Relaxed surfaces of Ba2Sb9Ti9 (Cm)

Miller indices refer to the conventional cell with roughly a = 10.2 Å, b = 5.9 Å, c = 15.7 Å, beta = 96.2°. A slab's termination, or an adsorbate's site, needn't be the most stable one. Unless it was free, the lattice is the bulk crystal's, which may come from another functional.

A (001) slab (4 Ba, 18 Sb and 18 Ti atoms), relaxed in r2SCAN+rVV10 with the first 12 atoms held:
40
Lattice="5.8415 0 0 0.2481 10.2038 0 0 0 28.9576" pbc="T T F"
Ti 1.55 2.513 13.419
Ti 4.595 7.615 13.419
Ti 2.888 0.016 13.529
Sb 5.772 0.016 13.482
Sb 2.976 5.117 13.482
Ti 5.932 5.118 13.529
Ti 4.43 2.559 13.58
Ti 1.633 7.661 13.58
Sb 0.098 3.406 15.732
Sb 3.143 8.508 15.732
Sb 2.915 1.709 15.759
Sb 5.959 6.811 15.759
Ba 5.647 3.481 7.94
Ba 2.85 8.583 7.94
Sb 5.504 0.096 8.798
Sb 2.719 1.766 8.777
Sb 2.707 5.198 8.798
Sb 5.764 6.868 8.777
Ti 1.173 0.924 10.983
Ti 2.71 3.487 11.019
Ti 4.218 6.026 10.983
Ti 5.754 8.589 11.019
Ti 4.072 0.956 11.107
Ti 1.275 6.058 11.107
Sb 5.673 3.467 11.252
Sb 2.877 8.568 11.252
Sb 5.832 0.003 17.667
Sb 3.035 5.105 17.667
Ti 2.913 0.003 18
Ti 1.509 2.559 18.007
Ti 4.435 2.556 17.987
Ti 5.958 5.105 18
Ti 1.638 7.658 17.987
Ti 4.554 7.661 18.007
Sb 2.954 1.709 20.225
Sb 5.911 3.401 20.228
Sb 5.999 6.81 20.225
Sb 3.114 8.503 20.228
Ba 5.831 0.004 21.032
Ba 3.035 5.105 21.032

A (100) slab (12 Ba, 54 Sb and 54 Ti atoms), relaxed in r2SCAN+rVV10 with the first 52 atoms held:
120
Lattice="11.8828 0 0 6.025 15.8435 0 0 0 30.4228" pbc="T T F"
Ti 2.989 6.478 12.112
Ti 8.93 6.478 12.112
Sb 5.965 6.613 12.186
Sb 11.906 6.613 12.186
Ba 5.964 3.284 12.566
Ba 11.906 3.284 12.566
Ba 2.992 0.737 12.878
Ba 8.934 0.737 12.878
Ti 6.048 13.538 13.25
Ti 11.99 13.538 13.25
Sb 9.016 13.209 13.295
Sb 14.958 13.209 13.295
Sb 8.997 9.055 13.753
Sb 14.938 9.055 13.753
Ti 6.03 9.006 13.87
Ti 11.971 9.006 13.87
Sb 2.984 4.374 14.035
Sb 8.925 4.374 14.035
Sb 5.975 0.112 14.621
Sb 11.916 0.112 14.621
Ti 4.47 6.643 14.654
Ti 10.411 6.643 14.654
Ti 7.457 6.679 14.655
Ti 13.398 6.679 14.655
Sb 6.038 11.523 15.155
Sb 11.98 11.523 15.155
Ti 7.545 13.846 15.744
Ti 13.486 13.846 15.744
Ti 10.514 13.858 15.743
Ti 16.456 13.858 15.743
Sb 5.986 4.576 15.836
Sb 11.927 4.576 15.836
Sb 3.003 0.323 16.316
Sb 8.945 0.323 16.316
Ti 4.571 9.414 16.267
Ti 10.512 9.414 16.267
Ti 7.545 9.467 16.281
Ti 13.487 9.467 16.281
Sb 9.046 11.708 16.873
Sb 14.988 11.708 16.873
Ti 5.982 7.094 17.09
Ti 11.924 7.094 17.09
Sb 3.017 7.229 17.165
Sb 8.958 7.229 17.165
Ba 3.016 3.9 17.545
Ba 8.958 3.9 17.545
Ba 5.986 1.353 17.856
Ba 11.927 1.353 17.856
Ti 9.042 14.154 18.228
Ti 14.983 14.154 18.228
Sb 6.068 13.825 18.273
Sb 12.01 13.825 18.273
Ba 5.957 0.488 8.173
Ba 11.898 0.488 8.173
Sb 6.031 12.821 8.316
Sb 11.973 12.821 8.316
Ti 8.994 12.988 8.404
Ti 14.935 12.988 8.404
Sb 5.986 8.37 8.827
Sb 11.927 8.37 8.827
Sb 5.951 3.841 9.113
Sb 11.892 3.841 9.113
Ti 8.967 8.276 9.1
Ti 14.908 8.276 9.1
Sb 9.011 15.411 9.546
Sb 14.952 15.411 9.546
Ti 4.517 6.127 9.782
Ti 7.375 6.103 9.766
Ti 10.458 6.127 9.782
Ti 13.317 6.103 9.766
Sb 8.979 10.894 10.035
Sb 14.92 10.894 10.035
Sb 2.991 3.907 10.575
Sb 8.932 3.907 10.575
Ti 7.54 13.278 10.749
Ti 10.469 13.262 10.745
Ti 13.482 13.278 10.749
Ti 16.41 13.262 10.745
Ti 7.506 8.83 11.318
Ti 13.448 8.83 11.318
Ti 4.533 8.876 11.323
Ti 10.474 8.876 11.323
Sb 6.035 15.554 11.396
Sb 11.976 15.554 11.396
Sb 6.045 11.124 11.843
Sb 11.986 11.124 11.843
Sb 6.046 9.642 18.721
Sb 11.987 9.642 18.721
Ti 9.018 9.596 18.857
Ti 14.959 9.596 18.857
Sb 5.987 4.998 18.955
Sb 11.928 4.998 18.955
Ti 7.487 7.25 19.649
Ti 13.429 7.25 19.649
Ti 4.534 7.278 19.648
Ti 10.475 7.278 19.648
Sb 3.016 0.646 20.081
Sb 8.957 0.646 20.081
Sb 9.032 12.091 20.077
Sb 14.973 12.091 20.077
Ti 7.43 14.22 20.682
Ti 10.644 14.212 20.679
Ti 13.371 14.22 20.682
Ti 16.586 14.212 20.679
Sb 3.056 5.268 20.958
Sb 8.997 5.268 20.958
Ti 7.471 10.14 21.191
Ti 13.412 10.14 21.191
Ti 4.662 10.174 21.204
Ti 10.604 10.174 21.204
Sb 5.975 0.742 21.31
Sb 11.916 0.742 21.31
Ti 3.05 7.935 21.82
Ti 8.991 7.935 21.82
Sb 6.023 7.898 22.145
Sb 11.964 7.898 22.145
Ba 6.03 4.207 22.164
Ba 11.972 4.207 22.164
Sb 6.074 12.33 22.211
Sb 12.015 12.33 22.211

A (11-1) slab (8 Ba, 36 Sb and 36 Ti atoms), relaxed in r2SCAN+rVV10 with the first 40 atoms held:
80
Lattice="5.8415 0 0 1.0841 16.2691 0 0 0 34.7302" pbc="T T F"
Ba 2.847 10.394 12.831
Sb 4.269 13.895 12.896
Ti 3.136 4.532 12.968
Sb 6.021 4.578 12.98
Sb 3.163 1.943 14.032
Sb 5.731 9.079 14.269
Ti 2.84 15.835 14.281
Ti 5.766 15.836 14.278
Ti 4.316 6.615 14.493
Ti 1.418 6.766 14.501
Sb 1.416 13.463 14.514
Ti 4.678 3.83 15.413
Ti 1.798 3.998 15.41
Sb 0.346 1.533 15.68
Sb 2.983 8.675 15.868
Ba 4.366 12.219 15.956
Ti 1.446 15.17 16.739
Sb 4.365 15.502 16.827
Sb 5.919 5.849 16.886
Ti 2.953 6.074 16.968
Ba 5.892 9.084 17.762
Sb 1.472 12.585 17.826
Ti 0.339 3.223 17.899
Sb 3.224 3.268 17.911
Sb 0.366 0.633 18.963
Sb 2.934 7.769 19.199
Ti 2.969 14.526 19.209
Ti 5.885 14.525 19.212
Ti 1.52 5.305 19.424
Ti 4.463 5.456 19.432
Sb 4.461 12.153 19.445
Ti 1.881 2.52 20.344
Ti 4.843 2.688 20.341
Sb 3.391 0.223 20.611
Sb 6.028 7.365 20.798
Ba 1.569 10.909 20.886
Ti 4.491 13.86 21.67
Sb 3.122 4.539 21.817
Sb 1.569 14.192 21.758
Ti 5.998 4.764 21.899
Ba 5.413 11.819 7.891
Sb 1.326 15.228 8.049
Ti 5.896 5.952 8.234
Sb 2.978 6.126 8.152
Sb 5.894 3.298 8.816
Sb 2.531 10.309 8.854
Sb 4.223 14.904 9.266
Ti 1.582 0.951 9.548
Ti 4.731 0.893 9.557
Ti 1.247 7.935 9.597
Ti 4.127 8.219 9.634
Ti 1.591 5.077 10.474
Ti 4.605 5.338 10.52
Sb 3.193 2.866 10.721
Sb 5.766 10.044 10.905
Ba 1.367 13.503 11.007
Ti 3.185 0.189 11.816
Sb 0.261 0.521 11.946
Sb 2.827 7.153 11.957
Ti 5.722 7.411 12.021
Ba 3.086 7.758 22.72
Ti 3.405 1.903 22.826
Sb 0.445 1.95 22.786
Sb 4.504 11.249 22.778
Sb 4.533 15.584 23.999
Ti 3.072 13.233 24.117
Ti 6.036 13.193 24.111
Sb 5.972 6.423 24.244
Ti 4.542 3.975 24.294
Ti 1.674 4.122 24.287
Sb 1.731 10.765 24.482
Ti 5.029 1.282 25.187
Ti 2.033 1.467 25.187
Sb 1.689 15.237 25.669
Sb 3.255 6.047 25.792
Ba 4.748 9.444 25.871
Ti 1.665 12.687 26.413
Ti 3.275 3.42 26.624
Sb 4.598 12.797 26.593
Sb 0.374 3.226 26.756

A (111) slab (8 Ba, 36 Sb and 36 Ti atoms, net moment 4.6 μB), relaxed in r2SCAN+rVV10 with the first 43 atoms held:
80
Lattice="5.8415 0 0 1.3322 16.8391 0 0 0 34.6081" pbc="T T F"
Ba 2.847 15.242 12.416
Sb 3.033 4.884 12.664
Ti 5.955 4.563 12.787
Ti 4.595 9.743 13.489
Ti 5.75 12.338 13.536
Sb 5.959 7.27 13.575
Ti 1.633 9.609 13.589
Sb 2.874 12.108 13.601
Ba 3.034 1.712 13.88
Sb 5.731 15.018 14.352
Sb 5.981 3.105 15.182
Ti 1.637 5.488 15.166
Ti 4.553 5.489 15.169
Sb 3.143 7.903 15.151
Sb 6.021 10.616 15.943
Ti 1.418 13.28 15.894
Sb 2.983 15.627 15.884
Ti 3.136 10.572 15.96
Ti 4.316 13.152 15.977
Sb 3.129 3.703 16.747
Ba 4.559 0.229 17.18
Sb 6.078 6.71 17.428
Ti 3.159 6.389 17.551
Sb 3.163 9.096 18.339
Ti 1.798 11.569 18.253
Ti 2.953 14.163 18.3
Ti 4.678 11.434 18.353
Sb 5.919 13.934 18.365
Ba 6.079 3.538 18.644
Sb 1.602 0.005 19.116
Sb 3.185 4.931 19.946
Ti 1.756 7.315 19.933
Ti 4.681 7.314 19.93
Sb 6.188 9.729 19.915
Sb 4.696 0.614 20.648
Sb 3.224 12.442 20.707
Ti 6.181 12.398 20.724
Ti 1.52 14.978 20.741
Ti 4.463 15.106 20.658
Sb 6.174 5.529 21.511
Ba 1.763 2.055 21.944
Sb 3.281 8.536 22.192
Ti 6.203 8.215 22.315
Sb 5.863 3.04 7.989
Ti 2.955 2.979 8.189
Sb 2.991 5.612 8.623
Sb 5.74 10.409 8.764
Ti 2.798 10.555 8.897
Ti 1.48 8.042 8.996
Ti 4.33 8.006 9.013
Ba 7.031 16.601 9.066
Sb 2.736 13.25 9.519
Sb 2.872 1.254 10.303
Ti 4.423 3.687 10.416
Ti 1.538 3.765 10.379
Sb 5.869 6.11 10.355
Sb 5.799 13.764 11.002
Ti 4.224 11.414 11.089
Ti 5.893 8.788 11.23
Ti 1.304 11.329 11.213
Sb 2.956 8.775 11.284
Sb 5.962 1.877 11.92
Ti 6.034 16.005 22.978
Ti 4.804 13.406 23.071
Sb 3.138 15.777 23.104
Sb 6.168 10.949 23.177
Ti 1.886 13.246 23.201
Ba 3.29 5.354 23.396
Sb 4.708 1.921 23.939
Ti 1.928 9.118 24.523
Ti 4.644 9.089 24.535
Sb 6.215 6.836 25.019
Sb 3.392 11.548 24.955
Ti 3.331 0.007 25.341
Ti 0.4 0.118 25.317
Ti 3.322 14.191 25.419
Sb 6.227 14.442 25.463
Sb 3.307 7.277 26.196
Sb 1.932 1.848 26.751
Ba 4.918 3.759 26.848

A (31-1) slab (8 Ba, 36 Sb and 36 Ti atoms, net moment 1.4 μB), relaxed in r2SCAN+rVV10 with the first 34 atoms held:
80
Lattice="10.2068 0 0 4.1496 15.7683 0 0 0 28.2717" pbc="T T F"
Ba 2.733 2.134 12.067
Sb 9.563 3.039 12.056
Sb 6.112 3.009 12.187
Ti 7.843 5.239 12.283
Sb 2.718 5.473 12.346
Ti 4.378 7.729 12.738
Sb 9.48 7.684 12.699
Sb 6.071 9.953 12.892
Sb 2.667 9.921 12.953
Sb 9.47 11.847 13.07
Ti 4.367 12.189 13.097
Sb 6.081 14.403 13.249
Sb 12.861 14.403 13.276
Ba 9.471 15.234 13.326
Ti 10.418 5.095 13.723
Ti 5.345 5.245 13.712
Ti 12.016 7.504 14.247
Ti 6.958 7.668 14.218
Ti 12.062 12.068 14.548
Ti 6.956 12.068 14.553
Ba 7.908 1.915 14.978
Sb 4.53 2.819 14.967
Sb 1.08 2.789 15.099
Ti 2.81 5.02 15.194
Sb 7.893 5.254 15.258
Sb 4.447 7.465 15.61
Ti 9.552 7.509 15.65
Sb 11.245 9.733 15.803
Sb 7.841 9.702 15.864
Sb 4.437 11.627 15.982
Ti 9.541 11.97 16.009
Sb 7.829 14.183 16.188
Sb 11.256 14.184 16.16
Ba 4.438 15.015 16.238
Ti 10.165 5.577 8.178
Sb 4.438 3.576 8.7
Ti 11.792 7.72 8.753
Ti 6.684 12.47 9.046
Sb 0.861 3.177 9.107
Ba 7.474 2.276 9.225
Ti 2.641 5.368 9.45
Sb 7.723 5.788 9.455
Sb 11.221 10.225 9.685
Sb 7.587 10.105 9.761
Sb 4.23 7.742 9.872
Ti 9.369 8.02 9.887
Sb 11.151 14.394 10.006
Sb 7.821 14.633 10.157
Sb 4.337 12.081 10.262
Ti 9.461 12.271 10.284
Ba 4.283 15.47 10.477
Ti 5.233 5.201 10.75
Ti 10.394 5.471 10.802
Ti 6.79 7.732 11.345
Ti 11.949 7.955 11.336
Ti 12.021 12.246 11.587
Ti 6.923 12.279 11.657
Ti 5.42 4.852 16.628
Ti 10.623 5.044 16.64
Ti 12.142 7.552 17.157
Ti 6.962 7.352 17.251
Ti 7.014 11.802 17.485
Ti 12.117 11.814 17.471
Sb 9.801 2.6 17.799
Ba 2.955 1.8 17.887
Ti 8.076 4.814 18.023
Sb 2.979 5.186 18.165
Sb 6.348 2.633 18.353
Sb 9.687 7.08 18.445
Ti 4.562 7.559 18.503
Ti 4.524 11.51 18.766
Sb 9.557 11.52 18.811
Sb 2.621 9.411 19.088
Sb 6.44 9.571 19.142
Sb 6.146 13.894 19.071
Ba 9.984 14.918 19.115
Ti 5.661 5.179 19.166
Sb 13.244 13.773 19.458
Ti 7.342 7.14 19.869
Ti 11.838 11.583 20.132

A (20-1) slab (12 Ba, 54 Sb and 54 Ti atoms, net moment 1.7 μB), relaxed in r2SCAN+rVV10 with the first 46 atoms held:
120
Lattice="11.8828 0 0 3.0314 16.0209 0 0 0 30.0742" pbc="T T F"
Ba 6.023 15.183 12.328
Ba 11.965 15.183 12.328
Ba 5.964 1.68 12.823
Ba 11.906 1.68 12.823
Sb 3.045 9.668 12.921
Sb 8.986 9.668 12.921
Ti 1.577 7.318 13.322
Ti 7.519 7.318 13.322
Ti 2.989 4.857 13.384
Ti 8.93 4.857 13.384
Ti 4.552 7.364 13.352
Ti 10.493 7.364 13.352
Sb 5.965 4.962 13.496
Sb 11.906 4.962 13.496
Sb 3.065 14.047 13.79
Sb 9.006 14.047 13.79
Ti 4.551 11.694 14.202
Ti 7.521 11.705 14.205
Ti 10.493 11.694 14.202
Ti 13.462 11.705 14.205
Sb 2.984 2.26 14.558
Sb 8.925 2.26 14.558
Sb 6.053 9.31 14.611
Sb 11.994 9.31 14.611
Sb 6.035 13.721 15.467
Sb 11.976 13.721 15.467
Sb 3.055 6.797 15.744
Sb 8.997 6.797 15.744
Ti 6.03 6.714 15.841
Ti 11.971 6.714 15.841
Ti 4.47 4.223 15.851
Ti 10.411 4.223 15.851
Ti 1.516 4.258 15.863
Ti 7.457 4.258 15.863
Sb 5.986 1.892 16.332
Sb 11.927 1.892 16.332
Sb 3.075 10.887 16.6
Sb 9.016 10.887 16.6
Ti 6.048 11.214 16.659
Ti 11.99 11.214 16.659
Ba 3.076 14.221 17.251
Ba 9.017 14.221 17.251
Ba 3.016 0.718 17.746
Ba 8.958 0.718 17.746
Sb 6.038 8.706 17.844
Sb 11.98 8.706 17.844
Sb 6 10.575 7.531
Sb 11.941 10.576 7.531
Ba 2.973 2.2 8.222
Ba 8.915 2.199 8.222
Sb 2.964 6.043 8.459
Sb 8.906 6.044 8.459
Ti 5.906 5.871 8.638
Ti 11.848 5.874 8.639
Ti 4.582 8.412 8.566
Ti 10.524 8.412 8.567
Ti 7.417 8.469 8.582
Ti 13.358 8.47 8.581
Sb 6.026 14.74 8.809
Sb 11.969 14.739 8.808
Ti 4.667 12.328 9.292
Ti 7.365 12.329 9.289
Ti 10.607 12.328 9.291
Ti 13.307 12.328 9.289
Sb 5.942 3.243 9.464
Sb 11.883 3.245 9.463
Sb 3.042 10.211 9.854
Sb 8.983 10.212 9.854
Sb 3.048 14.586 10.004
Sb 8.99 14.586 10.003
Ti 1.476 5.172 10.878
Ti 4.468 5.2 10.895
Ti 7.418 5.171 10.877
Ti 10.41 5.201 10.894
Sb 6.003 7.749 10.906
Sb 11.945 7.749 10.907
Ti 3.045 7.613 11.007
Ti 8.985 7.614 11.007
Sb 2.996 2.865 11.449
Sb 8.939 2.865 11.449
Sb 6.021 11.839 11.701
Sb 11.962 11.838 11.701
Ti 3.058 12.219 11.759
Ti 9 12.219 11.76
Ti 4.539 6.369 18.234
Ti 10.48 6.367 18.231
Ti 5.991 3.837 18.258
Ti 11.934 3.839 18.256
Sb 3.032 3.99 18.322
Sb 8.975 3.989 18.323
Ti 1.605 6.392 18.262
Ti 7.543 6.385 18.262
Sb 6.049 13.096 18.655
Sb 11.993 13.095 18.657
Ti 4.554 10.771 19.132
Ti 7.534 10.765 19.133
Ti 10.497 10.773 19.135
Ti 13.477 10.761 19.13
Sb 3.086 8.37 19.604
Sb 9.022 8.374 19.581
Sb 6.026 1.24 19.697
Sb 11.969 1.24 19.693
Sb 3.065 12.799 20.491
Sb 9.01 12.799 20.495
Ti 4.511 3.341 20.615
Ti 10.454 3.344 20.613
Ti 1.577 3.363 20.621
Ti 7.522 3.362 20.62
Sb 6.022 5.738 20.636
Sb 11.964 5.741 20.635
Ti 3.071 5.809 20.573
Ti 9.014 5.809 20.571
Sb 2.981 1.174 21.413
Sb 8.931 1.176 21.418
Sb 6.043 10.153 21.54
Sb 11.984 10.151 21.538
Ti 3.081 10.302 21.461
Ti 9.021 10.298 21.459
Ba 6.035 13.697 21.903
Ba 11.979 13.696 21.908

A (11-1) slab (8 Ba, 36 Sb and 36 Ti atoms, net moment 0.9 μB), relaxed in r2SCAN+rVV10 with the first 44 atoms held:
80
Lattice="5.8415 0 0 1.0841 16.2691 0 0 0 35.4586" pbc="T T F"
Sb 2.936 0.246 12.831
Ba 2.599 13.013 12.766
Ti 2.888 7.152 12.904
Sb 5.772 7.198 12.915
Sb 2.915 4.563 13.967
Ti 1.508 2.186 14.216
Ti 4.433 2.186 14.213
Sb 5.482 11.699 14.204
Ti 4.068 9.234 14.428
Ti 1.17 9.386 14.436
Sb 1.168 16.083 14.449
Ti 4.43 6.45 15.349
Ti 1.55 6.618 15.345
Sb 5.94 4.153 15.615
Sb 2.735 11.295 15.803
Ba 4.118 14.838 15.891
Ti 0.114 1.52 16.675
Sb 3.033 1.852 16.762
Sb 5.671 8.469 16.822
Ti 2.705 8.693 16.904
Ba 5.644 11.703 17.697
Ti 5.932 5.842 17.834
Sb 2.976 5.888 17.846
Sb 1.224 15.205 17.762
Sb 5.959 3.253 18.898
Ti 1.637 0.876 19.144
Ti 4.553 0.876 19.147
Sb 2.686 10.389 19.135
Ti 1.271 7.924 19.359
Ti 4.214 8.076 19.367
Sb 4.213 14.773 19.38
Ti 1.633 5.14 20.279
Ti 4.595 5.308 20.276
Sb 3.143 2.843 20.546
Sb 5.78 9.985 20.734
Ba 1.321 13.528 20.822
Ti 3.159 0.21 21.606
Sb 0.237 0.542 21.693
Sb 2.874 7.159 21.752
Ti 5.75 7.383 21.835
Ba 2.847 10.394 22.628
Sb 4.269 13.895 22.693
Ti 3.136 4.532 22.765
Sb 6.021 4.578 22.777
Sb 0.274 1.821 7.832
Sb 2.695 8.69 8.013
Ti 5.625 8.534 8.101
Sb 5.62 5.928 8.737
Sb 2.819 1.329 9.2
Sb 2.401 12.996 9.326
Ti 4.509 3.515 9.481
Ti 1.342 3.7 9.509
Ti 1.017 10.473 9.567
Ti 3.854 10.662 9.569
Ti 1.349 7.67 10.384
Ti 4.38 7.964 10.446
Sb 5.456 12.703 10.559
Ba 6.813 16.079 10.639
Sb 3.005 5.5 10.68
Ti 2.946 2.821 11.77
Sb 5.851 3.091 11.869
Sb 2.573 9.75 11.906
Ti 5.47 10.022 11.949
Sb 3.166 1.912 23.897
Sb 5.754 9.083 24.073
Ti 2.796 15.829 24.052
Ti 5.771 15.827 24.052
Ti 4.321 6.616 24.281
Ti 1.434 6.764 24.306
Sb 1.403 13.381 24.407
Ti 4.725 3.833 25.121
Ti 1.777 4.017 25.113
Sb 0.342 1.554 25.62
Ba 4.342 12.19 25.623
Sb 3.021 8.599 25.925
Ti 1.388 15.281 26.359
Ti 3.056 5.879 26.542
Sb 4.313 15.421 26.554
Sb 5.977 5.618 26.784
Ba 5.981 8.778 27.49

A (51-1) slab (12 Ba, 54 Sb and 54 Ti atoms, net moment 2.1 μB), relaxed in r2SCAN+rVV10 with the first 47 atoms held:
120
Lattice="15.6994 0 0 6.3305 15.7239 0 0 0 28.1019" pbc="T T F"
Ti 13.901 5.758 11.697
Sb 6.072 5.995 11.744
Sb 6.238 10.475 11.986
Sb 6.219 14.968 12.01
Sb 9.375 3.544 12.263
Sb 9.537 8.223 12.544
Ba 3.244 0.074 12.63
Ti 11.069 5.717 12.646
Ti 3.223 5.866 12.609
Ti 17.414 8.27 12.568
Sb 9.573 12.401 12.612
Ti 17.424 12.744 12.614
Sb 12.799 3.519 13.021
Sb 12.905 10.496 13.209
Sb 12.928 14.96 13.239
Ti 14.61 8.316 13.536
Ba 16.13 2.635 13.595
Ti 8.271 5.748 13.595
Sb 16.141 5.985 13.642
Ti 6.761 8.154 13.597
Ti 6.759 12.728 13.558
Ti 14.611 12.728 13.563
Sb 16.308 10.465 13.885
Sb 16.289 14.958 13.908
Sb 3.745 3.534 14.161
Sb 3.907 8.213 14.443
Ba 13.313 0.064 14.528
Ti 5.439 5.707 14.545
Ti 13.292 5.856 14.507
Ti 11.784 8.26 14.466
Sb 19.643 12.391 14.511
Ti 11.794 12.735 14.513
Sb 7.169 3.509 14.919
Sb 7.275 10.486 15.107
Sb 7.298 14.95 15.137
Ti 8.98 8.306 15.434
Ba 10.5 2.625 15.493
Ti 2.641 5.738 15.493
Sb 10.511 5.975 15.541
Ti 16.83 8.144 15.495
Ti 8.981 12.718 15.461
Ti 16.829 12.718 15.456
Sb 10.678 10.455 15.783
Sb 10.659 14.948 15.807
Sb 13.814 3.524 16.06
Sb 13.976 8.203 16.341
Ti 6.154 8.25 16.364
Ti 7.63 8.176 7.96
Ti 9.273 6.262 8.263
Sb 4.973 3.54 8.615
Sb 4.921 8.179 8.777
Sb 8.224 3.685 8.895
Sb 8.904 14.43 8.879
Ba 15.473 0.504 8.977
Ti 6.478 5.852 8.968
Sb 20.774 12.779 8.988
Sb 8.226 10.568 9.099
Ti 13.144 12.693 9.091
Sb 11.618 6.241 9.843
Ti 10.1 8.6 9.784
Sb 12.165 10.356 9.803
Sb 11.691 14.864 9.827
Ba 11.683 2.867 9.863
Ti 3.891 5.791 9.916
Ti 10.175 12.33 9.883
Ti 18.123 12.795 9.878
Ti 18.006 8.027 9.989
Sb 14.974 3.75 10.108
Ti 7.358 8.274 10.6
Sb 15.19 8.13 10.714
Sb 15.271 12.478 10.712
Ti 7.319 12.77 10.682
Ba 8.777 0.143 10.783
Sb 2.709 3.459 10.821
Ti 16.682 5.721 10.816
Ti 8.799 5.866 10.807
Sb 18.501 10.509 11.166
Sb 18.522 15.104 11.165
Ba 6.072 2.646 11.734
Ti 12.446 8.209 11.707
Ti 4.522 8.335 11.678
Ti 12.407 12.691 11.658
Ti 20.191 12.761 11.733
Ba 7.719 0.009 16.445
Ti 15.524 5.682 16.437
Ti 7.576 5.867 16.42
Sb 13.984 12.319 16.368
Ti 6.204 12.701 16.421
Sb 17.427 10.49 16.956
Sb 1.562 3.494 17.08
Ti 3.411 8.357 17.209
Ba 4.912 2.679 17.335
Ti 19.117 12.657 17.305
Ti 12.702 5.737 17.394
Ti 11.216 8.182 17.394
Ti 11.208 12.652 17.368
Sb 17.323 14.814 17.442
Sb 4.815 6.028 17.508
Sb 8.207 3.537 17.928
Sb 5.101 10.403 17.95
Ti 17.622 6.068 18.068
Sb 20.72 14.86 18.061
Ti 9.79 5.769 18.241
Sb 8.301 8.146 18.17
Sb 8.481 12.334 18.23
Ba 8.442 15.681 18.235
Ti 16.201 8.434 18.25
Ti 16.06 12.475 18.256
Ba 14.477 2.617 19.145
Sb 11.354 3.732 19.111
Ti 13.454 12.294 19.098
Ti 5.99 12.592 19.081
Ti 13.465 8.574 19.187
Sb 11.43 10.457 19.193
Sb 11.981 14.703 19.19
Sb 14.954 6.108 19.322
Sb 14.805 14.661 19.722
Ti 12.195 6.196 19.946
Ti 10.435 8.052 19.91
Sb 15.317 10.434 19.983

A (100) slab (12 Ba, 54 Sb and 54 Ti atoms, net moment 2.4 μB), relaxed in r2SCAN+rVV10 with the first 52 atoms held:
120
Lattice="11.8828 0 0 6.025 15.8435 0 0 0 30.7346" pbc="T T F"
Ti 5.982 7.094 12.424
Ti 11.924 7.094 12.424
Sb 3.017 7.229 12.498
Sb 8.958 7.229 12.498
Ba 3.016 3.9 12.878
Ba 8.958 3.9 12.878
Ba 5.986 1.353 13.19
Ba 11.927 1.353 13.19
Sb 6.068 13.825 13.607
Sb 12.01 13.825 13.607
Ti 9.042 14.154 13.561
Ti 14.983 14.154 13.561
Sb 6.049 9.671 14.065
Sb 11.99 9.671 14.065
Ti 9.023 9.622 14.182
Ti 14.965 9.622 14.182
Sb 5.977 4.99 14.347
Sb 11.919 4.99 14.347
Sb 3.027 0.727 14.933
Sb 8.968 0.727 14.933
Ti 4.509 7.295 14.967
Ti 7.463 7.258 14.966
Ti 10.451 7.295 14.967
Ti 13.405 7.258 14.966
Sb 9.032 12.138 15.467
Sb 14.973 12.138 15.467
Sb 3.038 5.192 16.147
Sb 8.979 5.192 16.147
Ti 7.567 14.474 16.055
Ti 10.539 14.462 16.056
Ti 13.508 14.474 16.055
Ti 16.48 14.462 16.056
Sb 5.997 0.939 16.628
Sb 11.938 0.939 16.628
Ti 7.564 10.029 16.579
Ti 13.506 10.029 16.579
Ti 4.597 10.083 16.593
Ti 10.539 10.083 16.593
Sb 6.099 12.324 17.185
Sb 12.04 12.324 17.185
Ti 3.035 7.709 17.402
Ti 8.976 7.709 17.402
Sb 6.011 7.844 17.476
Sb 11.952 7.844 17.476
Ba 6.01 4.515 17.856
Ba 11.951 4.515 17.856
Ba 3.038 1.968 18.168
Ba 8.979 1.968 18.168
Ti 6.094 14.769 18.54
Ti 12.036 14.769 18.54
Sb 9.062 14.441 18.585
Sb 15.004 14.441 18.585
Ba 5.981 3.647 8.005
Ba 2.811 1.018 8.461
Ba 9.144 1.022 8.461
Sb 9.013 13.398 8.625
Sb 14.975 13.402 8.623
Ti 6.048 13.55 8.724
Ti 11.991 13.607 8.685
Sb 2.914 4.565 8.876
Sb 9.048 4.567 8.863
Sb 8.98 8.881 9.196
Sb 14.933 8.882 9.197
Ti 6.021 8.744 9.446
Ti 11.959 8.808 9.436
Sb 5.978 0.267 9.691
Sb 11.919 0.108 9.929
Ti 4.452 6.546 10.048
Ti 7.53 6.559 10.044
Ti 10.429 6.568 10.045
Ti 13.436 6.59 10.05
Sb 6.035 11.455 10.331
Sb 11.979 11.493 10.313
Ti 10.553 13.917 11.03
Ti 13.447 13.908 11.031
Ti 7.544 13.833 11.073
Ti 16.454 13.842 11.073
Sb 11.939 4.516 11.16
Sb 5.996 4.56 11.191
Ti 4.555 9.432 11.635
Ti 10.502 9.429 11.623
Ti 7.518 9.47 11.634
Ti 13.452 9.466 11.628
Sb 2.999 0.318 11.696
Sb 8.953 0.319 11.696
Sb 9.064 11.73 12.153
Sb 14.944 11.73 12.15
Sb 9.04 10.27 19.031
Sb 14.983 10.281 19.024
Ti 6.075 10.224 19.16
Ti 12.005 10.226 19.162
Sb 8.979 5.615 19.29
Sb 3.036 5.581 19.407
Ti 4.535 7.885 19.95
Ti 7.521 7.91 19.937
Ti 10.487 7.881 19.942
Ti 13.477 7.915 19.94
Sb 5.988 1.271 20.362
Sb 11.979 1.27 20.364
Sb 6.092 12.707 20.407
Sb 12.015 12.711 20.408
Ti 13.636 14.849 20.984
Ti 7.702 14.85 20.981
Ti 10.417 14.864 20.982
Ti 16.369 14.859 20.985
Sb 5.971 5.856 21.195
Sb 12.074 5.856 21.197
Ti 7.65 10.746 21.522
Ti 10.478 10.711 21.505
Ti 4.517 10.764 21.503
Ti 13.606 10.801 21.516
Sb 3.018 1.381 21.601
Sb 8.96 1.367 21.611
Ti 6.033 8.473 22.105
Ti 11.984 8.467 22.104
Sb 14.957 8.533 22.413
Ba 9.028 4.833 22.495
Sb 9.017 8.47 22.452
Sb 9.07 12.914 22.454
Sb 15.013 12.956 22.498
